Relaxed structures from a DFT study of an O vacancy near the interface of Hf0.5Zr0.5O2/SiO2 on Si(001)

They can include metastable forms and reference structures, such as a clean host or a free molecule. Learned potentials proposed many of the starting structures, and made any amorphous part.

A periodic cell (H4Hf17O129Si122Zr16, charge +1, net moment 1 μB), relaxed in r2SCAN:
288
Lattice="10.8885 0 0 0 10.8885 0 1.0861 -0.355 38.0228" pbc="T T T"
O 2.845 2.773 0.162
O 8.314 8.154 0.207
Si 4.03 3.892 0.304
Si 9.462 9.306 0.266
Si 1.59 1.767 0.441
Si 2.011 7.09 0.397
Si 4.107 9.429 0.436
Si 7.209 7.003 0.516
Si 7.517 1.838 0.58
Si 9.19 3.624 0.616
Si 2.836 0.097 1.638
Si 0.248 8.197 1.557
Si 8.495 0.066 1.731
Si 5.681 2.827 1.668
Si 3.039 5.51 1.744
Si 8.324 5.43 1.821
Si 5.641 8.239 1.76
Si 0.106 2.814 1.875
Si 4.279 1.431 3
Si 9.794 6.85 3.022
Si 1.534 9.583 3.021
Si 1.566 4.211 3.095
Si 7.041 9.625 3.066
Si 9.786 1.348 3.22
Si 6.933 4.154 3.178
Si 4.35 6.856 3.155
Si 5.641 0.086 4.41
Si 2.939 2.798 4.404
Si 2.921 8.249 4.413
Si 8.415 8.227 4.396
Si 0.268 0.009 4.52
Si 8.354 2.767 4.471
Si 0.227 5.552 4.47
Si 5.66 5.524 4.56
Si 1.616 1.436 5.821
Si 6.983 1.429 5.818
Si 4.263 4.144 5.833
Si 9.741 4.159 5.807
Si 1.578 6.913 5.817
Si 7.069 6.9 5.835
Si 4.293 9.608 5.794
Si 9.745 9.564 5.827
Si 8.377 0.073 7.145
Si 2.963 0.087 7.199
Si 0.226 2.8 7.165
Si 5.639 2.797 7.186
Si 2.929 5.545 7.166
Si 8.407 5.524 7.204
Si 0.22 8.233 7.205
Si 5.676 8.262 7.168
Si 9.729 1.439 8.517
Si 1.577 4.194 8.521
Si 7.011 4.156 8.539
Si 4.309 6.887 8.53
Si 1.581 9.608 8.55
Si 7.041 9.628 8.533
Si 4.311 1.452 8.583
Si 9.757 6.89 8.587
Si 5.715 0.099 9.912
Si 11.069 0.069 9.885
Si 8.365 2.789 9.9
Si 2.94 2.865 9.896
Si 5.666 5.528 9.903
Si 11.126 5.521 9.924
Si 2.97 8.26 9.905
Si 8.386 8.284 9.922
Si 1.533 1.483 11.166
Si 9.715 4.167 11.24
Si 7.048 1.434 11.338
Si 4.324 4.188 11.31
Si 1.603 6.903 11.269
Si 7.012 6.916 11.253
Si 4.377 9.616 11.25
Si 9.717 9.647 11.336
Si 2.997 0.196 12.434
Si 11.01 2.741 12.571
Si 8.405 5.593 12.585
Si 11.132 8.274 12.623
Si 5.692 2.814 12.686
Si 2.978 5.586 12.658
Si 5.71 8.255 12.69
Si 8.346 0.076 12.798
Si 1.535 4.127 13.787
Si 1.685 9.73 13.761
Si 4.305 1.407 13.987
Si 7.06 4.251 13.977
Si 9.772 6.926 14.006
Si 4.279 6.981 14.102
Si 9.701 1.461 14.159
Si 7.028 9.563 14.225
Si 2.639 2.596 15.126
Si 0.568 0.284 15.208
Si 10.981 5.303 15.158
Si 3.309 8.854 15.202
Si 5.933 5.83 15.304
Si 5.112 10.483 15.284
Si 8.643 3.232 15.385
Si 8.275 7.939 15.554
O 1.592 1.471 15.71
O 9.873 4.237 15.81
O 7.084 6.857 15.832
H 0.897 5.932 16.232
O 3.084 3.448 16.468
O 11.197 10.254 16.548
H 5.353 0.009 16.699
O 5.377 5.244 16.74
O 2.528 8.668 16.658
O 7.84 2.966 16.832
O 8.925 8.143 17.075
Si 1.322 9.381 17.483
Si 5.212 4.096 17.825
Si 2.604 3.428 18.023
O 10.062 5.945 18.041
O 1.101 4.014 18.172
O 11.326 8.243 18.202
Si 9.878 7.548 18.254
Si 7.9 3.085 18.43
O 2.804 1.927 18.537
O 1.992 10.313 18.602
O 3.84 4.314 18.688
Si 10.631 4.64 18.807
O 9.355 3.58 18.907
O 6.657 4.272 18.935
O 7.401 1.741 19.12
Si 2.174 0.77 19.464
O 9.288 7.748 19.768
O 0.726 1.401 19.878
O 6.87 10.092 19.871
O 6.075 6.698 20.102
Si 7.664 0.576 20.25
O 9.289 0.375 20.271
O 10.939 5.009 20.333
Si 6.465 5.186 20.458
O 3.064 0.403 20.74
Hf 5.993 8.636 20.899
Si 10.518 1.113 21.006
O 5.311 4.41 21.272
O 7.848 5.04 21.283
Si 9.258 7.912 21.373
O 3.055 5.71 21.543
O 3.074 3.002 21.583
O 7.275 1.131 21.69
O 7.655 7.999 21.821
O 4.2 8.105 21.794
O 10.065 2.461 21.864
Si 3.833 4.337 21.947
Zr 9.891 4.524 21.893
O 1.553 7.875 21.992
O 10.001 9.141 22.014
Si 2.946 7.153 22.244
O 11.253 0.377 22.264
O 9.625 6.62 22.331
O 5.762 9.929 22.46
Hf 3.112 1.169 22.571
Zr 0.764 9.329 23.147
O 4.911 1.628 23.233
O 11.37 4.795 23.23
Zr 7.608 6.42 23.318
O 2.757 10.052 23.304
Hf 6.573 0.685 23.491
O 1.656 2.095 23.614
O 3.783 4.441 23.643
O 6.462 4.82 23.787
O 3.265 7.1 23.913
O 5.851 7.348 23.908
Zr 4.527 9.029 23.896
Hf 10.523 1.616 23.958
O 8.903 4.752 23.958
O 8.463 1.843 24.074
Hf 1.89 3.921 24.451
O 11.494 7.87 24.631
Zr 10.384 6.088 24.74
O 10.779 -0.173 24.766
O 8.62 7.363 24.784
Hf 4.986 5.774 24.915
O 6.091 10.041 24.912
Zr 7.499 3.462 25.015
O 3.583 0.675 25.381
O 11.019 3.019 25.367
O 6.44 1.61 25.496
O 1.292 5.539 25.59
O 5.561 4.008 25.901
O 3.662 8.776 25.855
Hf 2.15 7.361 26.002
O 2.686 3.119 26.11
Zr 4.54 2.224 26.251
O 6.631 6.222 26.31
O 3.725 5.999 26.468
O 8.61 9.679 26.493
O 9.728 5.996 26.626
Hf 8.237 7.515 26.822
Hf 10.495 10.437 26.831
Zr 6.767 10.553 26.774
O 7.94 3.655 26.931
O 1.218 9.086 26.894
Zr 3.013 10.421 26.901
O 1.43 0.753 27.046
O 9.904 1.444 27.134
Hf 0.897 2.67 27.309
O 4.828 0.57 27.551
O 6.493 8.736 27.656
Zr 6.433 4.824 27.858
O 1.894 6.909 28.073
O 9.882 7.871 28.136
O 7.325 1.014 28.227
O 4.969 3.219 28.206
O 10.337 3.906 28.273
Hf 8.828 2.466 28.47
O 2.228 3.745 28.472
Zr 3.237 5.507 28.55
O 7.941 6.094 28.553
Hf 9.882 5.835 28.839
O 5.154 6.269 28.874
O 2.763 9.618 28.931
O 10.565 10.308 28.924
Zr 11.66 8.495 29.045
Zr 5.666 1.631 29.375
O 0.884 1.858 29.474
O 7.237 3.402 29.48
Hf 5.732 8.223 29.484
O 5.427 10.379 29.88
O 3.712 1.411 29.969
O 11.068 6.884 30.183
Hf 2.364 2.903 30.338
O 9.221 1.845 30.357
O 2.984 5.047 30.465
O 7.328 8.093 30.486
Hf 3.538 10.273 30.598
Zr 10.849 0.462 30.679
O 9.505 4.668 30.811
O 4.348 8.359 30.955
O 0.898 9.34 30.966
O 5.795 2.492 31.356
Zr 7.879 3.241 31.5
O 1.951 0.84 31.707
O 1.025 3.694 31.709
Si 10.545 4.5 32.031
Si 7.687 8.372 32.04
O 3.452 3.314 32.214
O 7.052 4.947 32.178
Hf 11.151 7.844 32.24
O 9.159 7.828 32.28
O 9.862 0.096 32.403
O 2.37 7.189 32.363
O 7.46 9.932 32.374
Zr 2.493 5.159 32.581
O 7.768 1.684 32.715
Si 4.807 2.569 32.653
O 11.192 5.803 32.719
O 3.201 9.81 32.768
O 6.482 7.591 32.895
Si 8.376 0.228 33.028
O 4.268 1.084 33.045
Si 2.751 0.452 33.098
O 9.743 3.582 33.142
O 4.714 5.93 33.076
Hf 4.047 7.928 33.057
Si 6.36 5.933 33.224
O 5.429 3.318 33.959
O 11.18 8.709 34.015
O 1.929 0.754 34.423
O 2.409 5.215 34.538
O 8.201 0.055 34.648
O 7.18 5.821 34.626
Si 9.971 3.43 34.807
O 3.393 7.63 34.909
O 11.496 2.868 35.145
O 8.773 2.5 35.321
O 9.247 7.466 35.334
O 3.47 2.551 35.43
O 9.631 4.905 35.367
Si 1.946 1.947 35.539
Si 5.096 2.812 35.493
Si 10.737 8.151 35.459
O 6.18 1.585 35.648
Si 8.486 6.056 35.581
Si 2.424 6.477 35.558
Si 7.79 1.247 35.665
O 11.805 6.998 35.843
O 5.426 3.84 36.716
O 10.794 9.253 36.683
O 1.857 1.286 37.017
O 2.871 5.929 37.019
O 7.883 6.005 37.088
O 8.165 0.811 37.164
H 5.842 9.648 37.248
H 10.763 3.692 37.309
O 4.112 7.939 37.975

A periodic cell (H4Hf17O129Si122Zr16, charge +2), relaxed in r2SCAN:
288
Lattice="10.8885 0 0 0 10.8885 0 1.0861 -0.355 38.0228" pbc="T T T"
O 2.835 2.788 0.217
Si 9.461 9.31 0.237
Si 4.025 3.901 0.283
O 8.311 8.165 0.255
Si 1.58 1.773 0.425
Si 2.011 7.086 0.359
Si 4.109 9.439 0.413
Si 7.518 1.843 0.549
Si 7.207 7.001 0.494
Si 9.194 3.634 0.593
Si 2.836 0.102 1.638
Si 0.249 8.197 1.558
Si 8.491 0.074 1.728
Si 5.683 2.83 1.67
Si 3.031 5.516 1.748
Si 8.325 5.428 1.822
Si 5.637 8.245 1.755
Si 0.093 2.819 1.879
Si 4.275 1.437 2.988
Si 9.791 6.853 3.007
Si 1.529 9.588 3.009
Si 7.038 9.628 3.049
Si 1.56 4.214 3.081
Si 4.342 6.867 3.141
Si 9.775 1.355 3.214
Si 6.928 4.159 3.172
Si 5.638 0.091 4.412
Si 2.933 2.8 4.409
Si 8.409 8.229 4.399
Si 2.913 8.257 4.42
Si 0.259 0.01 4.52
Si 8.347 2.773 4.483
Si 0.218 5.552 4.473
Si 5.648 5.528 4.559
Si 1.603 1.438 5.813
Si 6.975 1.431 5.817
Si 4.254 4.149 5.827
Si 9.733 4.164 5.806
Si 1.57 6.914 5.811
Si 7.057 6.902 5.826
Si 4.287 9.616 5.787
Si 9.738 9.566 5.821
Si 2.952 0.09 7.206
Si 8.368 0.072 7.157
Si 0.216 2.801 7.176
Si 5.628 2.801 7.192
Si 2.918 5.544 7.177
Si 8.394 5.527 7.211
Si 0.209 8.235 7.211
Si 5.666 8.265 7.176
Si 9.715 1.442 8.519
Si 1.565 4.192 8.525
Si 6.998 4.159 8.537
Si 4.298 6.889 8.53
Si 1.568 9.611 8.546
Si 7.028 9.626 8.536
Si 4.297 1.457 8.579
Si 9.742 6.894 8.583
Si 5.699 0.104 9.921
Si 11.055 0.07 9.897
Si 8.344 2.789 9.917
Si 2.93 2.865 9.912
Si 5.657 5.53 9.916
Si 11.106 5.52 9.931
Si 2.955 8.262 9.914
Si 8.372 8.279 9.938
Si 1.52 1.484 11.169
Si 9.689 4.173 11.243
Si 4.364 9.617 11.246
Si 7.026 1.434 11.348
Si 4.321 4.186 11.315
Si 1.583 6.902 11.262
Si 7 6.912 11.266
Si 9.696 9.65 11.339
Si 2.984 0.195 12.454
Si 10.987 2.74 12.576
Si 8.379 5.578 12.632
Si 11.107 8.265 12.63
Si 5.683 2.819 12.72
Si 2.969 5.591 12.656
Si 5.697 8.263 12.702
Si 8.323 0.073 12.815
Si 1.668 9.71 13.749
Si 1.514 4.141 13.757
Si 4.286 1.411 14.005
Si 7.037 4.243 14.03
Si 9.751 6.931 14.021
Si 4.261 6.993 14.087
Si 9.675 1.467 14.152
Si 7.006 9.561 14.242
Si 2.584 2.595 15.117
Si 0.529 0.25 15.205
Si 10.999 5.323 15.169
Si 3.288 8.856 15.217
Si 5.094 10.493 15.311
Si 5.87 5.824 15.359
Si 8.65 3.229 15.452
O 1.55 1.445 15.649
Si 8.247 7.924 15.601
O 9.9 4.238 15.754
O 7.045 6.853 15.82
H 0.916 5.95 16.238
O 2.951 3.481 16.429
O 11.165 10.212 16.524
H 5.353 0.015 16.718
O 5.214 5.27 16.719
O 2.503 8.666 16.651
O 7.958 2.952 16.893
O 8.887 8.121 17.102
Si 1.281 9.348 17.494
Si 5.064 3.854 17.572
Si 2.535 3.425 18.031
O 9.992 5.901 18.035
O 1.042 4.017 18.165
O 11.299 8.176 18.155
Si 9.844 7.5 18.285
O 2.711 1.883 18.431
Si 7.891 3.118 18.512
O 3.793 4.27 18.611
O 1.917 10.283 18.614
Si 10.595 4.624 18.849
O 9.402 3.507 18.986
O 6.88 4.34 19.03
O 7.401 1.724 19.117
Si 2.141 0.765 19.444
O 9.299 7.731 19.796
O 0.715 1.417 19.882
O 6.883 10.083 19.87
O 6.136 6.728 20.12
Si 7.663 0.576 20.248
O 9.291 0.371 20.282
O 10.935 5.07 20.345
Si 6.53 5.194 20.433
O 3.068 0.417 20.693
Hf 6.023 8.625 20.908
Si 10.51 1.123 21.012
O 5.351 4.445 21.258
O 7.866 5.117 21.384
Si 9.283 7.919 21.408
O 3.069 5.717 21.533
O 3.115 3.015 21.552
O 7.281 1.131 21.693
O 4.219 8.11 21.799
O 10.067 2.472 21.874
Si 3.875 4.353 21.918
Zr 9.89 4.538 21.9
O 7.689 8.026 21.859
O 1.575 7.887 21.988
O 10.042 9.161 21.997
Si 2.964 7.156 22.239
O 11.268 0.395 22.263
O 9.669 6.643 22.378
Hf 3.125 1.189 22.53
O 5.772 9.937 22.469
Zr 0.795 9.344 23.141
O 4.91 1.63 23.238
O 11.381 4.802 23.229
Zr 7.614 6.41 23.314
O 2.779 10.073 23.289
Hf 6.577 0.689 23.487
O 1.68 2.113 23.595
O 3.805 4.449 23.625
O 6.474 4.812 23.806
Hf 10.54 1.629 23.949
O 3.275 7.101 23.913
O 5.861 7.344 23.909
Zr 4.539 9.034 23.888
O 8.921 4.752 23.977
O 8.48 1.845 24.083
Hf 1.913 3.936 24.431
O 11.514 7.887 24.63
Zr 10.4 6.104 24.727
O 10.804 -0.159 24.767
O 8.634 7.367 24.789
Hf 4.993 5.773 24.906
O 6.098 10.043 24.919
Zr 7.517 3.463 25.018
O 3.589 0.682 25.394
O 11.041 3.023 25.36
O 6.45 1.614 25.501
O 1.305 5.548 25.581
O 5.573 4.015 25.916
O 3.669 8.783 25.852
Hf 2.159 7.369 25.994
O 2.699 3.134 26.101
Zr 4.55 2.23 26.248
O 6.64 6.231 26.318
O 3.737 6.005 26.473
O 8.625 9.686 26.491
O 9.745 6.005 26.628
Hf 8.249 7.519 26.809
Hf 10.509 10.446 26.816
Zr 6.783 10.559 26.765
O 7.95 3.657 26.944
O 1.228 9.093 26.899
Zr 3.028 10.426 26.899
O 1.445 0.761 27.063
O 9.918 1.452 27.131
Hf 0.908 2.679 27.286
O 4.841 0.579 27.557
O 6.507 8.743 27.658
Zr 6.44 4.832 27.852
O 1.889 6.901 28.073
O 9.895 7.879 28.136
O 7.339 1.016 28.23
O 4.972 3.225 28.214
O 10.351 3.907 28.276
Hf 8.841 2.471 28.463
O 2.237 3.744 28.471
Zr 3.244 5.509 28.53
O 7.954 6.09 28.558
Hf 9.895 5.842 28.816
O 5.156 6.277 28.881
O 2.78 9.605 28.932
O 10.575 10.314 28.924
Zr 11.668 8.502 29.033
Zr 5.676 1.631 29.359
O 0.887 1.861 29.49
O 7.241 3.394 29.486
Hf 5.745 8.225 29.474
O 5.431 10.373 29.881
O 3.721 1.407 29.98
O 11.066 6.896 30.194
Hf 2.375 2.9 30.326
O 9.219 1.842 30.366
O 2.986 5.053 30.465
O 7.34 8.096 30.486
Hf 3.545 10.27 30.59
Zr 10.853 0.464 30.669
O 9.509 4.657 30.82
O 4.365 8.357 30.968
O 0.915 9.343 30.964
O 5.81 2.475 31.364
Zr 7.888 3.232 31.483
O 1.962 0.839 31.719
O 1.039 3.693 31.714
Si 10.556 4.496 32.028
Si 7.693 8.381 32.035
O 3.464 3.318 32.213
O 7.066 4.941 32.185
Hf 11.153 7.838 32.203
O 9.162 7.84 32.302
O 9.873 0.091 32.411
O 2.374 7.193 32.365
O 7.458 9.94 32.378
Zr 2.498 5.162 32.546
Si 4.815 2.567 32.644
O 7.785 1.697 32.748
O 11.197 5.802 32.72
O 3.223 9.813 32.784
O 6.492 7.594 32.898
Si 8.387 0.23 33.02
Hf 4.059 7.93 33.032
Si 2.763 0.451 33.099
O 4.272 1.099 33.087
O 4.723 5.929 33.077
O 9.767 3.577 33.156
Si 6.368 5.936 33.211
O 5.433 3.324 33.959
O 11.205 8.695 34.009
O 1.939 0.751 34.433
O 2.41 5.203 34.53
O 7.184 5.823 34.628
O 8.214 0.048 34.651
Si 9.983 3.43 34.801
O 3.409 7.629 34.916
O 11.503 2.871 35.177
O 8.795 2.501 35.357
O 9.64 4.898 35.388
O 9.262 7.463 35.36
Si 10.759 8.138 35.436
Si 1.952 1.948 35.528
O 3.478 2.548 35.473
Si 5.102 2.81 35.474
Si 2.437 6.472 35.524
Si 7.799 1.247 35.643
Si 8.495 6.051 35.56
O 6.191 1.594 35.666
O 11.827 7.003 35.876
O 5.426 3.838 36.717
O 10.794 9.25 36.675
O 1.854 1.287 37.023
O 2.886 5.916 37.005
O 7.889 6.004 37.084
O 8.155 0.8 37.162
H 5.838 9.66 37.228
H 10.797 3.728 37.31
O 4.109 7.946 37.99

A periodic cell (H4Hf17O129Si122Zr16), relaxed in r2SCAN:
288
Lattice="10.8885 0 0 0 10.8885 0 1.0861 -0.355 38.0228" pbc="T T T"
O 2.838 2.772 0.169
O 8.304 8.156 0.21
Si 4.024 3.89 0.309
Si 9.457 9.304 0.265
Si 1.583 1.765 0.444
Si 2.002 7.085 0.394
Si 4.096 9.428 0.436
Si 7.201 7.002 0.515
Si 7.51 1.836 0.581
Si 9.18 3.622 0.618
Si 2.825 0.094 1.641
Si 0.238 8.191 1.556
Si 8.487 0.063 1.73
Si 5.673 2.822 1.67
Si 3.028 5.508 1.744
Si 8.313 5.428 1.823
Si 5.63 8.236 1.758
Si 0.096 2.811 1.876
Si 4.267 1.428 3.002
Si 9.782 6.847 3.023
Si 1.521 9.579 3.021
Si 1.554 4.209 3.095
Si 7.029 9.622 3.064
Si 9.774 1.346 3.22
Si 6.921 4.152 3.18
Si 4.337 6.856 3.154
Si 5.628 0.082 4.41
Si 2.925 2.795 4.403
Si 2.907 8.245 4.413
Si 8.4 8.224 4.395
Si 0.253 0.004 4.519
Si 8.341 2.763 4.472
Si 0.213 5.548 4.47
Si 5.644 5.521 4.559
Si 1.6 1.432 5.818
Si 6.968 1.425 5.818
Si 4.245 4.143 5.831
Si 9.726 4.156 5.807
Si 1.563 6.909 5.817
Si 7.052 6.897 5.833
Si 4.277 9.604 5.793
Si 9.729 9.561 5.826
Si 8.359 0.067 7.147
Si 2.945 0.084 7.196
Si 0.209 2.794 7.165
Si 5.621 2.795 7.18
Si 2.91 5.54 7.167
Si 8.389 5.519 7.201
Si 11.089 8.228 7.202
Si 5.657 8.257 7.169
Si 9.708 1.436 8.518
Si 1.557 4.188 8.523
Si 6.991 4.151 8.534
Si 4.289 6.881 8.531
Si 1.56 9.605 8.544
Si 7.021 9.622 8.534
Si 4.291 1.451 8.576
Si 9.736 6.885 8.583
Si 5.692 0.101 9.905
Si 11.048 0.064 9.882
Si 8.338 2.783 9.899
Si 2.924 2.86 9.896
Si 5.651 5.523 9.9
Si 11.095 5.511 9.921
Si 2.945 8.256 9.899
Si 8.365 8.274 9.923
Si 1.511 1.48 11.161
Si 9.677 4.165 11.243
Si 4.353 9.619 11.236
Si 7.02 1.431 11.34
Si 4.315 4.181 11.307
Si 1.572 6.896 11.257
Si 6.993 6.904 11.258
Si 9.691 9.643 11.332
Si 2.973 0.19 12.428
Si 10.977 2.733 12.557
Si 2.962 5.586 12.632
Si 8.363 5.57 12.613
Si 11.098 8.261 12.615
Si 5.68 2.815 12.703
Si 5.686 8.263 12.669
Si 8.319 0.068 12.797
Si 1.515 4.127 13.746
Si 1.657 9.713 13.743
Si 4.283 1.399 13.983
Si 7.027 4.238 14.038
Si 9.739 6.921 14.01
Si 4.257 6.991 14.062
Si 9.67 1.458 14.151
Si 6.999 9.55 14.224
Si 2.587 2.575 15.082
Si 10.989 5.313 15.137
Si 0.524 0.252 15.185
Si 3.283 8.848 15.185
Si 5.848 5.832 15.324
Si 5.083 10.475 15.278
Si 8.652 3.222 15.428
Si 8.227 7.91 15.572
O 1.548 1.444 15.656
O 9.901 4.232 15.762
O 7.025 6.845 15.838
H 0.901 5.941 16.215
O 2.976 3.451 16.418
O 11.163 10.225 16.528
O 2.509 8.673 16.644
H 5.325 -0.003 16.692
O 5.145 5.303 16.687
O 7.987 2.939 16.896
O 8.871 8.107 17.093
Si 5.011 3.845 17.451
Si 1.277 9.34 17.468
Si 2.53 3.401 18.006
O 9.982 5.887 18.049
O 11.294 8.163 18.136
O 1.037 3.989 18.154
Si 9.838 7.493 18.257
O 2.697 1.857 18.42
Si 7.898 3.122 18.498
O 3.786 4.239 18.585
O 1.892 10.25 18.636
Si 10.597 4.605 18.832
O 9.414 3.485 19.014
O 7.4 1.732 19.126
O 6.94 4.354 19.057
Si 2.131 0.743 19.428
O 9.307 7.728 19.788
O 0.718 1.412 19.895
O 6.886 10.088 19.884
O 6.146 6.725 20.146
Si 7.661 0.589 20.248
O 9.287 0.371 20.305
O 10.956 5.054 20.335
Si 6.548 5.184 20.428
O 3.064 0.415 20.687
Hf 6.037 8.62 20.906
Si 10.512 1.124 21.018
O 5.366 4.44 21.264
O 7.872 5.125 21.412
Si 9.296 7.915 21.394
O 3.086 5.723 21.537
O 3.114 3.025 21.568
O 7.277 1.139 21.7
O 4.228 8.12 21.807
O 10.074 2.469 21.891
Si 3.89 4.358 21.916
Zr 9.899 4.54 21.873
O 7.705 8.03 21.863
O 1.586 7.887 21.997
O 10.056 9.153 21.997
Si 2.977 7.161 22.242
O 11.271 0.394 22.272
O 9.684 6.641 22.375
Hf 3.12 1.188 22.513
O 5.789 9.931 22.48
Zr 0.8 9.345 23.144
O 4.902 1.616 23.237
O 11.385 4.796 23.225
Zr 7.625 6.407 23.307
O 2.787 10.076 23.297
Hf 6.577 0.691 23.488
O 1.684 2.106 23.602
O 3.817 4.456 23.627
O 6.48 4.812 23.813
O 3.286 7.106 23.918
O 5.871 7.345 23.912
Zr 4.548 9.037 23.89
Hf 10.543 1.631 23.952
O 8.927 4.752 23.988
O 8.483 1.844 24.094
Hf 1.922 3.934 24.418
O 11.522 7.89 24.635
Zr 10.409 6.102 24.72
O 10.807 -0.158 24.774
O 8.645 7.368 24.788
Hf 5.002 5.777 24.909
O 6.102 10.047 24.93
Zr 7.526 3.467 25.021
O 3.598 0.684 25.412
O 11.048 3.026 25.363
O 6.448 1.621 25.503
O 1.318 5.548 25.573
O 5.581 4.022 25.925
O 3.676 8.785 25.859
Hf 2.167 7.369 25.998
O 2.707 3.138 26.097
Zr 4.556 2.235 26.26
O 6.65 6.236 26.323
O 3.746 6.011 26.476
O 8.632 9.69 26.497
O 9.76 6.012 26.628
Hf 8.262 7.519 26.808
Hf 10.517 10.449 26.823
Zr 6.789 10.564 26.772
O 7.959 3.662 26.947
O 1.236 9.096 26.906
Zr 3.036 10.427 26.91
O 1.452 0.764 27.066
O 9.925 1.456 27.136
Hf 0.918 2.683 27.287
O 4.852 0.582 27.568
O 6.511 8.751 27.665
Zr 6.45 4.835 27.857
O 1.898 6.905 28.076
O 9.901 7.884 28.142
O 7.348 1.024 28.235
O 4.981 3.231 28.221
O 10.362 3.913 28.275
Hf 8.852 2.476 28.471
O 2.248 3.746 28.469
Zr 3.253 5.511 28.539
O 7.965 6.094 28.558
Hf 9.906 5.846 28.823
O 5.166 6.281 28.884
O 2.786 9.614 28.945
O 10.582 10.318 28.929
Zr 11.674 8.504 29.045
Zr 5.686 1.639 29.373
O 0.895 1.867 29.489
O 7.252 3.402 29.49
Hf 5.748 8.23 29.482
O 5.445 10.385 29.893
O 3.728 1.416 29.979
O 11.079 6.894 30.191
Hf 2.38 2.908 30.332
O 9.233 1.849 30.366
O 2.992 5.054 30.464
O 7.343 8.095 30.489
Hf 3.558 10.28 30.604
Zr 10.863 0.469 30.679
O 9.519 4.665 30.816
O 4.37 8.365 30.968
O 0.909 9.345 30.973
O 5.81 2.494 31.366
Zr 7.894 3.243 31.497
O 1.968 0.841 31.716
O 1.041 3.696 31.714
Si 10.559 4.5 32.032
Si 7.698 8.377 32.041
O 3.466 3.321 32.215
O 7.067 4.951 32.18
Hf 11.16 7.845 32.231
O 9.168 7.833 32.29
O 9.876 0.099 32.411
O 2.38 7.196 32.365
O 7.471 9.937 32.377
Zr 2.502 5.163 32.568
O 7.782 1.69 32.726
Si 4.819 2.575 32.655
O 11.203 5.805 32.721
O 3.221 9.815 32.782
O 6.495 7.596 32.901
Si 8.389 0.232 33.029
Si 2.765 0.456 33.104
O 4.279 1.094 33.062
O 9.761 3.583 33.149
O 4.726 5.933 33.075
Hf 4.059 7.931 33.053
Si 6.372 5.937 33.221
O 5.435 3.326 33.966
O 11.19 8.708 34.016
O 1.938 0.755 34.428
O 2.42 5.214 34.533
O 7.186 5.822 34.629
O 8.209 0.055 34.651
Si 9.98 3.432 34.809
O 3.404 7.63 34.913
O 11.503 2.87 35.155
O 8.782 2.502 35.329
O 9.255 7.465 35.339
O 3.475 2.551 35.441
O 9.638 4.904 35.374
Si 1.952 1.947 35.542
Si 5.101 2.815 35.495
Si 10.747 8.149 35.456
Si 8.492 6.055 35.581
Si 2.434 6.475 35.55
Si 7.796 1.249 35.662
O 6.186 1.589 35.651
O 11.815 6.997 35.844
O 5.427 3.839 36.724
O 10.796 9.249 36.684
O 1.857 1.283 37.02
O 2.873 5.923 37.016
O 7.883 6.004 37.087
O 8.164 0.81 37.164
H 5.829 9.649 37.249
H 10.755 3.691 37.312
O 4.099 7.939 37.978
